Relaxed point defects in Pb2PO4Cl (P21/c)

Each is one defect in a periodic cell, named by the atoms that it adds and removes. Nearby atoms may have rearranged, and its site needn't be the most stable one. Unless it was free, the lattice is the bulk crystal's, which may come from another functional.

S in place of one P atom (Cl8O32P7Pb16S, charge +1), loosely relaxed in r2SCAN:
64
Lattice="-5.2053 0 -7.9521 8.6396 -8.4854 -0.1486 -8.6396 -8.4854 0.1486" pbc="T T T"
Pb -2.598 -2.737 -7.977
Pb -7.777 -5.76 -7.902
Pb -3.912 -15.344 -7.661
Pb -3.928 -6.777 -7.521
O 2.424 -7.631 -7.348
O -6.225 -7.667 -7.219
O -6.843 -12.302 -6.894
O -6.904 -3.797 -6.912
O -4.677 -11.297 -6.679
O -4.663 -2.755 -6.723
Cl -1.587 -13.258 -6.225
Cl -1.547 -4.791 -6.207
O -4.99 -13.649 -6.084
S -5.587 -12.312 -6.097
P -5.588 -3.82 -6.093
O -4.997 -5.223 -6.045
O 1.514 -9.459 -5.945
P 2.113 -8.061 -5.89
O -7.138 -9.482 -5.799
Cl -1.93 -9.062 -5.801
P -6.533 -8.086 -5.757
Cl -10.544 -9.096 -5.638
O 1.193 -6.999 -5.245
O 3.427 -8.04 -5.069
O -7.448 -7.005 -5.13
O -5.217 -8.05 -4.938
O -5.897 -11.929 -4.696
O -5.902 -3.4 -4.632
Pb 0.42 -11.016 -4.477
Pb -8.296 -10.941 -4.3
Pb 4.286 -10.027 -4.077
Pb -0.858 -6.935 -4.044
Pb -4.291 -9.952 -3.892
Pb -9.513 -6.934 -3.916
Pb 2.958 -6.005 -3.553
Pb -5.679 -5.903 -3.519
O 0.678 -13.549 -3.327
O 0.692 -5.079 -3.313
O 0.012 -8.917 -2.986
O -8.612 -8.905 -2.882
O 2.252 -9.981 -2.799
O -6.381 -9.966 -2.699
Cl 5.358 -7.893 -2.263
P 1.327 -8.918 -2.166
P -7.294 -8.899 -2.062
Cl -3.271 -8.037 -2.079
O 1.94 -7.522 -2.111
O -6.693 -7.497 -2.001
P 0.371 -13.129 -1.866
O -0.244 -11.741 -1.9
P 0.375 -4.652 -1.858
O -0.222 -3.251 -1.907
Cl -3.627 -12.17 -1.747
Cl -3.665 -3.668 -1.733
O -0.528 -14.22 -1.229
O -0.549 -5.714 -1.218
O 1.695 -13.151 -1.058
O 1.693 -4.678 -1.038
O 1.008 -9.337 -0.71
O -7.611 -9.301 -0.598
Pb -1.304 -10.074 -0.515
Pb -1.265 -1.708 -0.399
Pb -2.605 -14.345 -0.061
Pb 2.68 -11.228 -0.122

S in place of one P atom (Cl8O32P7Pb16S, charge -1), loosely relaxed in r2SCAN:
64
Lattice="-5.2053 0 -7.9521 8.6396 -8.4854 -0.1486 -8.6396 -8.4854 0.1486" pbc="T T T"
Pb -2.652 -2.717 -7.989
Pb -7.837 -14.019 -7.724
Pb -3.982 -15.285 -7.605
Pb -3.957 -6.807 -7.512
O 2.482 -7.711 -7.323
O -6.222 -7.579 -7.161
O -6.883 -3.718 -6.982
O -7.643 -12.001 -6.938
O -4.685 -11.418 -6.924
O -4.622 -2.735 -6.646
Cl -1.5 -13.339 -6.309
O -5.054 -5.203 -6.07
Cl -1.76 -4.928 -6.063
P -5.612 -3.789 -6.103
O -5.111 -13.67 -6.029
O 1.439 -9.467 -5.94
P 2.076 -8.085 -5.886
O -7.091 -9.44 -5.808
S -4.596 -12.287 -5.656
Cl -10.526 -9.068 -5.736
Cl -1.919 -9.069 -5.739
P -6.5 -8.048 -5.717
O 1.153 -6.986 -5.31
O 3.337 -8.086 -4.979
O -7.438 -7.024 -5.038
Pb -8.086 -11.334 -4.861
O -5.175 -8.034 -4.917
O -5.678 -11.752 -4.694
O -5.985 -3.404 -4.645
Pb 0.337 -11.005 -4.506
Pb 4.318 -10.057 -4.111
Pb -0.814 -6.961 -3.97
Pb -9.508 -7.051 -3.876
Pb -4.26 -9.858 -3.71
Pb 3.015 -6.031 -3.549
Pb -5.741 -5.872 -3.458
O 0.567 -13.614 -3.321
O 0.756 -5.052 -3.331
O 0.135 -8.969 -3.071
O -8.58 -8.917 -2.825
O 2.362 -10.015 -2.699
O -6.259 -9.914 -2.556
Cl 5.345 -8.033 -2.322
P 1.384 -8.944 -2.156
Cl -3.322 -7.698 -2.101
O 1.96 -7.527 -2.12
Cl -3.685 -12.386 -1.979
P -7.274 -8.897 -2.02
P 0.372 -13.111 -1.867
O -0.26 -11.732 -1.932
O -6.711 -7.472 -1.93
P 0.412 -4.654 -1.868
Cl -3.589 -3.699 -1.843
O -0.195 -3.273 -1.84
O -0.51 -5.763 -1.299
O 1.784 -13.079 -1.217
O -0.471 -14.129 -1.069
O 1.718 -4.712 -1.03
O 1.041 -9.326 -0.708
O -7.599 -9.314 -0.55
Pb -1.261 -1.651 -0.496
Pb 2.65 -11.143 -0.211
Pb -1.425 -10.415 -0.225
Pb -2.532 -5.748 0.029

S in place of one P atom (Cl8O32P7Pb16S, atomic moments summing to 0.8 μB), loosely relaxed in r2SCAN:
64
Lattice="-5.2053 0 -7.9521 8.6396 -8.4854 -0.1486 -8.6396 -8.4854 0.1486" pbc="T T T"
Pb -7.723 -5.75 -7.885
Pb -3.935 -15.392 -7.728
Pb -7.785 -14.048 -7.707
Pb -3.959 -6.817 -7.483
O 2.509 -7.702 -7.315
O -6.225 -7.591 -7.181
O -6.926 -3.7 -6.96
O -4.618 -11.427 -6.85
O -7.398 -12.052 -6.839
O -4.667 -2.701 -6.662
Cl -1.607 -13.26 -6.253
O -5.124 -13.727 -6.062
O -5.073 -5.176 -6.078
Cl -1.713 -4.841 -6.077
P -5.637 -3.763 -6.102
O 1.432 -9.457 -5.951
P 2.074 -8.078 -5.887
O -7.027 -9.465 -5.795
Cl -10.48 -9.141 -5.756
Cl -1.915 -9.061 -5.758
S -4.716 -12.361 -5.71
P -6.49 -8.047 -5.73
O 1.145 -6.973 -5.331
O -7.452 -7.026 -5.079
O 3.313 -8.086 -4.946
O -5.165 -7.981 -4.929
Pb -8.144 -11.295 -4.823
O -5.574 -11.835 -4.62
Pb 0.292 -11.002 -4.56
O -5.998 -3.38 -4.64
Pb 4.315 -10.057 -4.121
Pb -0.792 -6.951 -3.984
Pb -9.514 -7.05 -3.906
Pb -4.213 -9.741 -3.693
Pb -5.761 -5.822 -3.487
Pb 3.022 -6.111 -3.416
O 0.544 -13.599 -3.333
O 0.745 -5.063 -3.314
O 0.156 -8.995 -3.099
O -8.579 -8.942 -2.91
O 2.392 -10.013 -2.63
O -6.259 -9.916 -2.605
Cl 5.324 -7.992 -2.321
P 1.355 -8.979 -2.124
P -7.289 -8.905 -2.087
O 1.912 -7.548 -2.054
Cl -3.334 -7.696 -2.049
O -6.732 -7.474 -1.997
P 0.371 -13.107 -1.872
O -0.291 -11.741 -1.906
P 0.394 -4.666 -1.851
Cl -3.687 -12.26 -1.829
Cl -3.579 -3.688 -1.832
O -0.167 -3.263 -1.821
O 1.798 -13.056 -1.253
O -0.557 -5.75 -1.287
O -0.436 -14.148 -1.061
O 1.704 -4.76 -1.017
O 0.972 -9.372 -0.692
O -7.624 -9.282 -0.606
Pb -1.273 -1.662 -0.485
Pb 2.774 -11.156 -0.332
Pb -1.486 -10.39 -0.292
Pb 2.512 -2.737 -0.077
